Relaxed structures from a DFT study of these cases:
- an O vacancy with 2 N in place of 2 O beside it near the interface of amorphous Al2O3 on amorphous InGaZn4O7
- an O vacancy near the interface of amorphous Al2O3 on amorphous InGaZn4O7

They can include metastable forms and reference structures, such as a clean host or a free molecule. Learned potentials proposed many of the starting structures, and made any amorphous part.

A periodic cell (Al52Ga11In11N2O152Zn44, charge +4), relaxed in r2SCAN:
272
Lattice="11 0 0 0 11 0 0 0 25.5228" pbc="T T T"
O 2.31 0.366 0.076
Al 3.748 1.393 0.097
Zn 3.714 4.448 0.091
Zn 0.668 1.364 0.233
O 5.664 3.956 0.185
O 8.658 7.777 0.192
Al 10.803 4.616 0.373
Zn 2.358 6.995 0.362
Zn 10.613 7.944 0.433
Zn 5.185 8.672 0.377
Ga 6.754 0.526 0.543
O 7.095 9.753 0.597
In 7.646 5.83 0.678
O 3.3 8.859 0.794
Zn 8.708 2.354 1.437
O 6.086 7.221 1.43
O 3.062 5.633 1.464
O 10.495 1.58 1.837
O 4.042 1.924 1.755
O 7.83 4.009 2.088
O 0.913 7.642 2.092
In 7.791 8.462 2.144
O 6.961 1.379 2.159
O 10.924 4.505 2.162
In 5.798 3.21 2.284
Zn 4.539 6.554 2.381
Zn 1.407 5.745 2.578
O 8.765 6.622 2.609
Zn 2.406 8.912 2.61
Zn 10.678 10.918 2.793
Ga 3.076 0.967 3.032
O 9.553 9.364 3.024
O 1.681 10.694 3.031
Zn 0.358 2.816 3.179
O 4.946 4.893 3.312
Zn 10.497 7.657 3.495
O 3.806 7.9 3.63
In 8.947 4.84 3.69
O 6.962 9.561 3.696
Zn 6.338 0.603 3.849
O 2.175 2.416 3.839
O 4.415 10.981 3.819
O 5.487 2.497 4.404
Zn 5.242 8.981 4.434
O 1.955 5.45 4.463
In 3.474 3.863 4.554
O 10.191 3.373 4.724
Ga 8.654 9.975 4.673
O 10.275 0.158 4.826
Zn 5.742 5.78 4.847
O 0.955 8.392 4.835
Zn 1.092 10.354 5.027
O 9.939 6.34 5.116
Zn 2.627 7.276 5.071
O 7.552 5.023 5.33
O 7.639 0.385 5.42
O 6.338 7.401 5.61
Zn 4.266 0.567 5.674
In 0.366 4.845 5.759
Zn 9.358 1.567 5.898
Ga 8.102 6.856 5.998
O 8.892 8.64 5.956
O 4.609 4.66 6.072
O 2.393 0.261 6.168
In 6.402 3.258 6.175
O 4.89 9.73 6.221
In 10.794 7.989 6.555
O 1.706 3.579 6.762
Zn 1.391 1.675 6.859
O 3.224 7.624 6.869
Zn 6.547 10.689 6.881
O 5.355 1.412 7.101
O 8.123 2.458 7.16
Zn 5.282 8.065 7.21
Zn 2.86 9.572 7.292
O 0.454 6.164 7.496
O 10.634 1.46 7.588
O 0.869 9.337 7.632
O 8.488 6.756 7.881
Zn 4.505 5.04 7.952
O 6.068 3.932 8.262
Zn 2.21 6.813 8.256
O 6.59 9.466 8.388
Zn 4.073 1.171 8.545
Zn 9.592 2.807 8.531
Zn 10.97 10.771 8.479
Ga 1.793 3.795 8.604
O 5.455 6.676 8.563
Zn 6.799 2.174 8.675
Zn 7.118 5.498 8.817
Zn 10.072 5.661 8.875
O 3.723 10.281 8.926
O 2.49 2.143 9.046
O 2.971 5.092 9.156
In 8.068 8.342 9.292
O 8.642 4.367 9.37
O 0.233 3.985 9.54
O 9.418 9.983 9.556
O 5.575 1.252 9.952
O 2.25 7.655 9.966
Zn 5.503 10.142 9.973
O 8.428 1.875 10.089
O 0.986 10.958 10.187
O 10.211 7.013 10.31
Zn 5.063 7.284 10.287
Ga 8.37 0.144 10.616
In 2.66 9.6 10.621
O 7.249 6.799 10.675
In 1.905 1.673 11.018
Ga 8.202 3.526 10.994
Ga 0.881 7.184 11.046
Zn 3.253 5.008 11.149
O 7.165 9.868 11.084
Zn 10.68 9.967 11.182
O 4.582 8.857 11.263
Ga 5.238 2.3 11.407
O 6.43 3.729 11.432
Zn 0.078 4.313 11.521
O 3.574 3.122 11.726
Zn 8.918 6.724 11.729
O 3.077 0.205 11.904
O 4.622 6.14 11.893
O 9.206 4.766 12.001
O 1.466 5.681 12.029
O 0.32 2.476 12.149
Zn 6.394 5.54 12.122
O 0.758 8.706 12.065
O 9.359 10.983 12.23
Zn 7.598 9.59 12.925
O 5.418 1.237 12.962
Ga 9.869 1.571 13.046
Zn 4.643 7.862 12.977
O 8.207 2.444 13.109
O 8.825 7.981 13.254
Al 3.826 0.444 13.446
Zn 3.95 3.178 13.829
Al 1.879 6.107 13.827
O 2.914 7.548 13.811
Zn 10.823 8.489 13.764
Zn 8.749 4.29 13.861
O 7.157 5.555 14.107
Zn 1.195 2.669 14.176
O 2.497 4.463 14.231
O 6.237 8.228 14.223
O 2.874 1.62 14.304
Ga 6.78 1.78 14.251
O 0.298 6.74 14.4
O 4.143 9.957 14.395
O 10.871 1.179 14.459
O 10.474 3.924 14.452
O 7.085 10.671 14.517
Al 7.777 7.343 14.592
O 1.161 9.628 14.817
Al 2.765 8.887 14.948
N 5.474 2.963 15.159
Al 5.886 4.755 15.338
Al 5.707 9.698 15.31
Al 0.25 10.937 15.584
O 7.961 1.671 15.778
O 4.408 5.506 15.844
O 8.851 7.614 15.987
O 9.628 10.188 15.952
Al 8.051 10.947 16.024
Al 2.741 4.597 16.069
O 2.044 6.2 16.145
Al 10.614 3.953 16.155
Al 0.413 6.764 16.165
O 1.335 3.356 16.261
O 5.442 0.201 16.533
O 6.709 6.408 16.555
O 3.272 8.459 16.583
N 7.192 5.258 16.665
Al 5.035 1.926 16.778
O 6.6 9.056 16.784
O 10.444 5.56 16.941
O 0.777 0.663 17.023
O 9.109 3.574 16.998
Al 9.693 8.78 17.029
O 0.394 8.266 17.114
Al 3.621 6.538 17.321
Al 1.68 2.038 17.429
Al 8.076 2.18 17.504
O 3.436 1.693 17.675
O 7.795 0.212 17.826
O 3.225 4.67 17.822
Al 8.889 5.251 17.79
Al 2.028 8.704 17.913
O 6.318 2.635 17.967
Al 6.647 7.681 18.052
Al 6.151 10.414 18.06
O 5.154 6.713 18.375
O 2.573 7.206 18.625
O 7.981 6.618 18.657
O 9.477 9.394 18.695
O 9.27 1.867 18.838
O 2.395 10.2 18.758
O 1.161 2.949 18.859
Al 3.47 0.586 19.182
O 6.104 8.994 19.172
Al 9.176 0.139 19.296
O 5.231 0.37 19.316
Al 10.417 3.097 19.404
Al 2.628 4.218 19.421
O 9.316 4.524 19.379
Al 5.81 3.172 19.614
O 4.009 3.086 20.015
O 6.536 4.759 19.976
Al 5.294 6.008 20.036
O 0.894 8.506 20.032
O 1.26 5.263 20.068
Al 10.151 8.529 20.093
O 10.817 0.271 20.26
Al 8.296 5.679 20.293
Al 2.174 6.965 20.335
Al 1.354 10.234 20.372
O 9.541 7.001 20.542
O 3.684 5.607 20.581
Al 5.13 8.721 20.637
O 7.916 10.97 20.564
O 2.577 0.54 20.751
Al 6.254 0.474 20.947
O 3.401 8.399 20.987
O 6.051 2.215 21.072
O 10.796 2.976 21.115
O 5.972 7.216 21.154
Al 0.77 4.405 21.517
O 9.635 9.243 21.643
O 5.41 10.082 21.66
Al 10.973 1.33 21.81
Al 4.377 2.718 21.819
O 2.382 3.785 22.09
O 8.445 5.625 22.108
O 1.944 6.657 22.129
Al 9.162 7.366 22.245
Al 8.525 10.537 22.244
O 1.025 10.223 22.321
Al 3.432 5.376 22.538
Al 2.534 0.386 22.568
O 9.405 1.144 22.582
O 4.146 1.21 22.723
O 4.87 4.158 22.782
Al 3.086 8.119 22.766
O 6.955 0.422 22.946
O 1.284 1.646 23.043
O 10.901 4.898 22.983
O 7.737 8.01 23.004
O 4.334 6.888 23.13
Al 6.098 7.264 23.097
O 10.57 7.579 23.308
O 7.693 3.419 23.409
Al 9.081 4.63 23.386
Al 10.736 9.394 23.404
Al 5.19 10.634 23.405
O 3.354 9.922 23.486
Al 8.053 1.707 23.585
Al 0.933 6.409 23.679
Al 1.834 3.292 23.845
O 9.062 9.99 23.913
Al 6.171 4.26 24.003
O 2.424 5.146 24.112
O 5.853 8.928 24.09
O 6.641 5.932 24.22
O 2.05 7.925 24.22
Al 7.81 8.924 24.582
O 3.232 2.788 24.778
Al 2.235 9.634 25.041
O 5.166 0.462 25.099
O 0.559 3.208 25.145
O 0.416 9.614 25.096
O 9.189 4.759 25.164
O 8.118 1.503 25.306
O 0.459 6.187 25.438

A periodic cell (Al52Ga11In11N2O152Zn44, charge +4), relaxed in r2SCAN:
272
Lattice="11 0 0 0 11 0 0 0 25.5228" pbc="T T T"
Zn 3.687 4.449 0.048
O 2.285 0.359 0.081
Al 3.725 1.387 0.084
Zn 0.647 1.353 0.239
O 5.654 3.998 0.16
O 8.641 7.759 0.176
Al 10.786 4.6 0.36
Zn 2.341 7.011 0.384
Zn 10.605 7.933 0.392
Zn 5.18 8.677 0.362
Ga 6.748 0.532 0.51
In 7.614 5.828 0.637
O 7.097 9.757 0.59
O 3.303 8.868 0.804
Zn 8.695 2.361 1.41
O 6.09 7.228 1.435
O 3.065 5.63 1.451
O 4.04 1.922 1.743
O 10.484 1.588 1.846
O 6.954 1.399 2.126
O 7.822 4.032 2.071
O 0.932 7.645 2.078
In 7.806 8.476 2.133
O 10.92 4.504 2.155
In 5.783 3.227 2.266
Zn 4.537 6.549 2.376
Zn 1.411 5.741 2.572
O 8.795 6.659 2.621
Zn 2.419 8.921 2.622
Zn 10.729 10.932 2.806
Ga 3.088 0.979 3.042
O 9.574 9.393 3.015
O 1.706 10.7 3.071
Zn 0.358 2.82 3.182
O 4.931 4.893 3.33
Zn 10.511 7.67 3.477
O 3.838 7.911 3.642
In 8.959 4.858 3.669
O 6.989 9.61 3.692
Zn 6.364 0.628 3.827
O 2.185 2.436 3.832
O 4.439 10.996 3.829
O 5.532 2.494 4.399
Zn 5.284 8.982 4.434
O 1.964 5.491 4.467
In 3.448 3.888 4.596
O 10.2 3.391 4.73
Ga 8.693 10.004 4.656
O 10.309 0.187 4.834
O 0.97 8.394 4.826
Zn 5.742 5.796 4.852
O 9.951 6.351 5.118
Zn 2.648 7.316 5.089
Zn 1.105 10.354 5.117
O 7.559 5.047 5.305
O 7.697 0.438 5.408
O 6.341 7.418 5.624
Zn 4.328 0.596 5.675
In 0.375 4.868 5.762
Zn 9.403 1.585 5.921
O 8.903 8.668 5.928
Ga 8.118 6.874 5.988
O 4.633 4.663 6.086
O 2.466 0.302 6.185
In 6.438 3.276 6.166
O 5.007 9.775 6.215
In 10.795 7.988 6.549
O 1.783 3.602 6.692
Zn 1.433 1.693 6.887
O 3.272 7.732 6.888
Zn 6.633 10.754 6.905
O 5.412 1.447 7.091
O 8.162 2.482 7.162
Zn 5.335 8.153 7.255
Zn 2.829 9.641 7.369
O 0.52 6.205 7.492
O 0.82 9.492 7.477
O 10.663 1.513 7.583
O 8.576 6.811 7.842
Zn 4.578 5.087 7.964
O 6.16 4.006 8.236
Zn 2.279 6.854 8.27
O 6.662 9.485 8.386
Zn 4.14 1.207 8.54
Ga 1.872 3.855 8.531
O 5.494 6.724 8.548
Zn 10.97 10.825 8.539
Zn 9.63 2.873 8.567
Zn 6.885 2.281 8.753
Zn 7.187 5.578 8.885
Zn 10.091 5.726 8.9
O 2.559 2.204 9.002
O 3.791 10.316 8.954
O 3.026 5.142 9.15
In 8.259 8.445 9.271
O 0.274 4.012 9.403
O 8.671 4.423 9.415
O 9.485 10.117 9.664
O 5.589 1.335 9.947
O 2.192 7.759 9.931
Zn 5.588 10.19 9.985
O 8.449 1.967 10.086
O 1.109 0.007 10.167
O 10.182 7.13 10.3
Zn 5.327 7.324 10.361
O 7.332 6.983 10.539
In 2.733 9.636 10.684
Ga 8.466 0.286 10.78
In 1.995 1.742 10.979
Ga 0.852 7.28 11.053
O 7.173 10.08 11.146
Ga 8.268 3.56 11.152
Zn 3.286 5.106 11.166
O 4.633 8.88 11.283
Ga 5.308 2.377 11.412
O 6.448 3.836 11.365
Zn 0.211 4.351 11.351
Zn 10.823 10.216 11.365
O 3.639 3.192 11.769
Zn 8.841 6.833 11.781
O 9.416 4.853 11.881
O 4.737 6.145 11.897
O 3.083 0.294 12.012
O 1.5 5.739 11.976
O 0.816 8.789 12.093
O 0.528 2.614 12.162
O 9.541 0.272 12.289
Zn 6.383 5.436 12.455
Zn 7.46 9.534 12.938
O 5.482 1.387 13.013
O 8.211 2.522 12.962
Zn 4.572 7.82 12.997
Ga 9.981 1.893 13.223
O 8.787 8.147 13.287
Al 3.989 0.43 13.467
Zn 10.683 8.521 13.699
Zn 4.117 3.395 13.789
Zn 9.435 5.066 13.816
O 7.634 5.759 13.811
O 2.81 7.443 13.791
Al 1.702 6.047 13.878
Zn 1.437 2.619 14.145
O 10.92 6.548 14.096
O 6.203 8.242 14.137
O 2.474 4.378 14.181
O 0.242 1.082 14.288
Ga 6.887 2.126 14.261
O 4.096 9.861 14.339
O 10.354 3.527 14.401
O 7.04 10.711 14.496
O 3.321 1.554 14.691
Al 7.668 7.281 14.794
Al 2.709 8.769 14.931
O 1.084 9.46 14.851
N 5.486 3.147 15.236
Al 5.715 9.667 15.227
Al 0.301 10.895 15.526
O 8.062 1.802 15.74
O 1.508 6.046 15.825
Al 8.057 0.043 15.887
O 4.175 5.601 15.904
O 9.148 7.664 15.914
O 9.635 10.29 15.912
Al 10.859 6.751 15.971
Al 10.627 3.712 16.095
Al 2.557 4.661 16.063
Al 5.779 4.907 16.062
Al 4.397 1.622 16.157
O 1.369 3.254 16.212
O 6.813 6.393 16.185
O 5.258 0.094 16.433
O 9.947 5.303 16.547
O 3.163 8.278 16.561
O 6.652 9.029 16.661
O 0.813 0.533 17.011
Al 9.729 8.915 17.036
O 0.312 8.135 17.143
O 9.865 2.837 17.346
N 6.947 4.172 17.373
Al 3.599 6.535 17.411
Al 1.574 1.979 17.467
O 3.336 1.631 17.622
Al 8.283 2.012 17.588
O 7.714 0.239 17.676
Al 8.543 5.266 17.661
Al 6.514 7.522 17.746
O 3.002 4.747 17.799
Al 1.919 8.616 17.901
Al 6.1 10.381 17.937
O 6.729 2.962 18.077
O 5.136 6.519 18.339
O 7.847 6.627 18.563
O 2.544 7.181 18.652
O 9.483 9.468 18.707
O 2.411 10.108 18.73
O 1.171 2.909 18.901
O 5.852 8.911 18.951
Al 3.477 0.513 19.104
O 5.268 0.41 19.224
O 8.996 1.793 19.243
Al 10.292 3.082 19.211
O 9.209 4.553 19.187
Al 2.553 4.175 19.397
Al 9.202 0.089 19.501
Al 5.858 3.235 19.726
O 4.046 3.152 19.968
O 0.867 8.463 19.985
O 6.538 4.811 20.129
O 1.236 5.268 20.067
Al 5.28 6.042 20.064
Al 10.14 8.518 20.061
Al 8.266 5.668 20.233
O 10.872 0.24 20.306
Al 2.151 6.939 20.348
Al 1.419 10.152 20.386
O 9.434 7.031 20.465
Al 5.053 8.75 20.543
O 3.67 5.641 20.611
O 7.835 10.769 20.595
O 2.626 0.497 20.703
Al 6.217 0.442 20.872
O 10.688 3.029 20.997
O 3.335 8.422 20.971
O 6.021 2.174 21.095
O 5.931 7.298 21.129
Al 0.728 4.366 21.468
O 9.681 9.233 21.639
O 5.333 10.099 21.603
Al 10.884 1.423 21.728
Al 4.282 2.722 21.806
O 2.369 3.738 22.041
O 8.492 5.609 22.069
O 1.916 6.659 22.134
Al 9.145 7.346 22.209
O 1.146 10.048 22.305
Al 8.473 10.452 22.278
Al 2.511 0.353 22.529
O 9.341 1.114 22.515
Al 3.417 5.393 22.516
O 4.09 1.219 22.729
O 4.836 4.152 22.766
Al 3.042 8.143 22.754
O 7.729 8.047 22.948
O 6.926 0.371 22.975
O 1.216 1.609 22.955
O 10.916 4.829 22.98
O 4.308 6.909 23.114
Al 6.068 7.308 23.052
O 10.55 7.529 23.288
O 7.672 3.416 23.38
Al 9.082 4.606 23.362
Al 10.758 9.351 23.359
Al 5.17 10.639 23.382
Al 8.013 1.693 23.544
O 3.373 9.918 23.51
Al 0.931 6.379 23.674
Al 1.789 3.275 23.809
O 9.083 9.96 23.917
Al 6.154 4.277 23.961
O 2.402 5.117 24.075
O 5.858 8.929 24.08
O 6.636 5.954 24.157
O 2.045 7.905 24.234
Al 7.802 8.916 24.571
O 3.18 2.776 24.769
Al 2.234 9.627 25.036
O 5.15 0.465 25.091
O 0.524 3.182 25.125
O 9.172 4.752 25.143
O 0.413 9.594 25.07
O 8.114 1.509 25.273
O 0.451 6.167 25.433

A periodic cell (Al52Ga11In11N2O152Zn44, charge -2), relaxed in r2SCAN:
272
Lattice="11 0 0 0 11 0 0 0 25.5228" pbc="T T T"
Al 3.645 1.353 0.039
Zn 3.602 4.394 0.068
O 5.538 3.867 0.159
O 8.588 7.755 0.174
Zn 0.575 1.324 0.252
Al 10.707 4.569 0.356
Zn 2.238 6.988 0.416
Zn 5.1 8.628 0.394
Ga 6.662 0.498 0.53
Zn 10.529 7.889 0.465
O 7.038 9.729 0.588
In 7.584 5.801 0.677
O 3.218 8.853 0.79
O 3 5.598 1.439
O 6.008 7.195 1.429
Zn 8.62 2.299 1.461
O 3.96 1.856 1.696
O 10.411 1.522 1.826
O 7.726 3.974 2.047
O 6.884 1.352 2.135
O 10.859 4.455 2.133
O 0.876 7.584 2.058
In 7.74 8.435 2.15
In 5.679 3.171 2.316
Zn 4.477 6.49 2.411
O 8.68 6.561 2.532
Zn 1.362 5.662 2.597
Zn 2.354 8.888 2.651
Zn 10.693 10.874 2.832
Ga 3.039 0.937 3.046
O 9.527 9.317 3.002
O 1.658 10.671 2.987
Zn 0.302 2.76 3.179
O 4.831 4.839 3.357
Zn 10.48 7.629 3.502
O 3.783 7.888 3.617
In 8.879 4.792 3.656
O 6.953 9.562 3.698
O 2.139 2.419 3.767
O 4.413 10.943 3.765
Zn 6.345 0.591 3.86
O 5.489 2.442 4.42
Zn 5.217 8.974 4.444
O 1.893 5.463 4.471
O 10.117 3.32 4.692
In 3.345 3.833 4.737
Ga 8.65 9.975 4.677
O 10.264 0.134 4.811
O 0.927 8.37 4.78
Zn 5.698 5.731 4.866
O 9.878 6.332 5.035
Zn 2.59 7.27 5.072
Zn 1.028 10.324 5.213
O 7.52 4.984 5.305
O 7.67 0.417 5.407
Zn 4.338 0.635 5.617
O 6.32 7.381 5.575
In 0.283 4.807 5.769
Zn 9.396 1.616 5.894
Ga 8.088 6.828 5.961
O 8.87 8.643 5.96
O 2.481 0.308 6.083
O 4.654 4.616 6.126
In 6.433 3.226 6.229
O 4.968 9.775 6.215
In 10.783 7.97 6.546
O 1.811 3.577 6.593
O 3.241 7.728 6.822
Zn 6.597 10.766 6.92
Zn 1.505 1.653 6.966
O 5.415 1.443 7.055
O 8.183 2.472 7.229
Zn 5.327 8.102 7.225
O 0.833 9.557 7.322
Zn 2.95 9.665 7.256
O 10.676 1.529 7.535
O 0.456 6.184 7.457
O 8.541 6.723 7.812
Zn 4.61 5.06 8.022
Zn 2.285 6.798 8.185
O 6.173 3.977 8.312
O 6.666 9.524 8.404
Zn 10.93 10.826 8.425
Ga 1.934 3.852 8.465
Zn 4.241 1.226 8.562
Zn 9.68 2.873 8.591
O 5.51 6.729 8.569
O 2.54 2.119 8.793
Zn 7.015 2.323 8.855
Zn 7.205 5.539 8.93
Zn 10.104 5.695 8.907
O 3.835 10.324 8.909
O 3 5.176 9.006
In 8.216 8.391 9.156
O 0.338 3.957 9.389
O 8.713 4.4 9.522
O 9.435 10.096 9.584
O 2.15 7.753 9.822
O 5.705 1.317 9.945
O 1.08 0.004 10.033
Zn 5.609 10.142 10.022
O 10.255 7.169 10.235
O 8.576 1.983 10.258
Zn 5.263 7.194 10.393
O 7.343 6.98 10.549
In 2.735 9.579 10.553
Ga 8.464 0.243 10.772
In 2.05 1.706 10.837
Ga 0.931 7.214 11.042
Zn 10.811 10.03 11.097
O 7.165 10.105 11.247
Ga 8.417 3.617 11.31
Zn 0.324 4.355 11.316
O 4.619 8.807 11.261
Ga 5.347 2.382 11.407
O 3.632 3.078 11.353
O 6.584 3.776 11.58
Zn 8.899 6.978 11.691
O 3.043 0.164 11.851
O 9.57 5.017 11.9
O 4.824 6.112 12.042
O 0.873 8.778 12.015
O 0.646 2.61 12.138
Zn 3.384 4.822 12.09
O 1.501 5.763 12.092
O 9.649 0.126 12.232
Zn 6.508 5.46 12.552
O 5.414 1.302 12.923
Ga 10.193 1.712 12.992
Zn 4.645 7.848 13.045
Zn 7.522 9.594 13.041
O 8.675 2.756 13.186
Al 3.911 0.356 13.312
O 8.897 8.186 13.259
Zn 10.766 8.731 13.648
Zn 9.751 5.52 13.734
O 7.768 5.772 13.927
O 2.863 7.519 13.864
O 2.752 4.519 14.021
Al 1.83 6.088 14.018
Zn 1.705 2.651 14.135
O 6.271 8.288 14.14
O 0.124 6.849 14.218
O 4.169 9.895 14.332
O 0.172 1.363 14.446
O 3.201 1.506 14.358
Zn 4.968 2.45 14.358
O 1.17 9.682 14.749
O 7.187 10.606 14.684
O 10.406 4.069 14.808
Al 7.678 7.334 14.863
Al 2.753 8.906 14.922
Ga 8.675 3.375 15.042
Al 5.734 9.766 15.287
Al 0.386 0.062 15.558
N 4.95 3.372 15.945
Al 3.281 4.376 15.938
O 1.525 5.812 15.879
O 9.159 7.762 15.947
O 9.75 10.384 15.944
Al 8.156 0.128 16.011
O 8.36 1.813 15.989
O 4.375 5.837 15.952
Al 0.012 6.923 16.036
O 1.859 3.256 16.101
Al 6.013 4.962 16.173
Al 0.362 4.324 16.312
O 6.827 6.563 16.263
O 5.345 0.242 16.571
N 7.751 4.164 16.593
O 3.141 8.376 16.55
O 6.282 8.963 16.761
O 10.297 5.659 16.981
Al 9.786 9.009 17.024
O 0.994 0.545 17.051
Al 4.879 1.888 17.085
O 0.41 8.323 17.079
O 10.751 3.07 17.365
Al 3.59 6.494 17.437
Al 1.512 2.13 17.486
Al 7.924 2.54 17.578
Al 8.686 5.399 17.596
O 3.155 4.744 17.841
Al 6.477 7.516 17.82
O 7.73 10.978 17.771
O 3.317 1.64 17.878
Al 1.982 8.69 17.859
Al 6.054 10.293 18.005
O 6.234 2.44 18.245
O 5.105 6.539 18.44
O 7.798 6.572 18.613
O 2.488 7.211 18.631
O 9.508 9.437 18.707
O 9.028 1.905 18.86
O 2.302 10.075 18.854
O 1.384 2.861 19.137
Al 10.405 3.123 19.105
O 9.16 4.49 19.131
O 6.003 8.857 19.127
Al 8.996 0.159 19.218
Al 3.325 0.485 19.218
O 5.102 0.213 19.34
Al 2.627 4.173 19.436
Al 5.798 3.12 19.799
O 1.212 5.281 20.048
O 4.031 3.128 20.111
O 6.51 4.707 20.104
Al 5.259 5.954 20.105
O 0.788 8.428 20.137
Al 10.059 8.499 20.083
Al 8.238 5.603 20.181
O 10.717 0.258 20.272
Al 2.079 6.952 20.338
Al 1.245 10.166 20.423
O 9.411 6.973 20.474
O 3.631 5.591 20.631
Al 5.063 8.662 20.605
O 7.81 10.913 20.556
O 2.49 0.449 20.808
Al 6.129 0.37 20.873
O 10.583 3.032 20.944
O 3.342 8.34 20.996
O 5.951 2.085 21.205
O 5.896 7.181 21.214
Al 0.68 4.33 21.412
O 9.53 9.189 21.635
Al 10.794 1.432 21.678
O 5.34 10.006 21.674
Al 4.243 2.657 21.876
O 8.421 5.548 22.043
O 2.292 3.734 22.061
O 1.877 6.626 22.138
Al 9.064 7.298 22.198
Al 8.448 10.511 22.229
O 0.979 10.078 22.367
O 9.281 1.148 22.54
Al 3.34 5.339 22.528
Al 2.385 0.328 22.602
O 3.997 1.154 22.788
O 4.768 4.104 22.814
Al 3.007 8.069 22.767
O 1.105 1.632 22.935
O 10.86 4.784 22.945
O 6.885 0.318 23.012
O 7.672 7.935 23.023
Al 6.013 7.224 23.112
O 4.248 6.834 23.169
Al 9.019 4.563 23.34
O 10.485 7.492 23.258
O 7.597 3.379 23.392
Al 10.656 9.306 23.395
Al 5.106 10.568 23.405
O 3.293 9.84 23.488
Al 7.936 1.662 23.574
Al 0.863 6.346 23.665
Al 1.678 3.27 23.796
O 9.006 9.95 23.893
Al 6.081 4.213 24.013
O 2.315 5.091 24.089
O 5.785 8.869 24.105
O 6.564 5.879 24.218
O 1.971 7.858 24.231
Al 7.74 8.896 24.572
O 3.069 2.748 24.751
Al 2.146 9.569 25.02
O 5.073 0.406 25.09
O 0.433 3.152 25.119
O 9.11 4.728 25.113
O 0.326 9.523 25.096
O 8.032 1.478 25.294
O 2.196 0.333 25.45
O 0.36 6.134 25.413
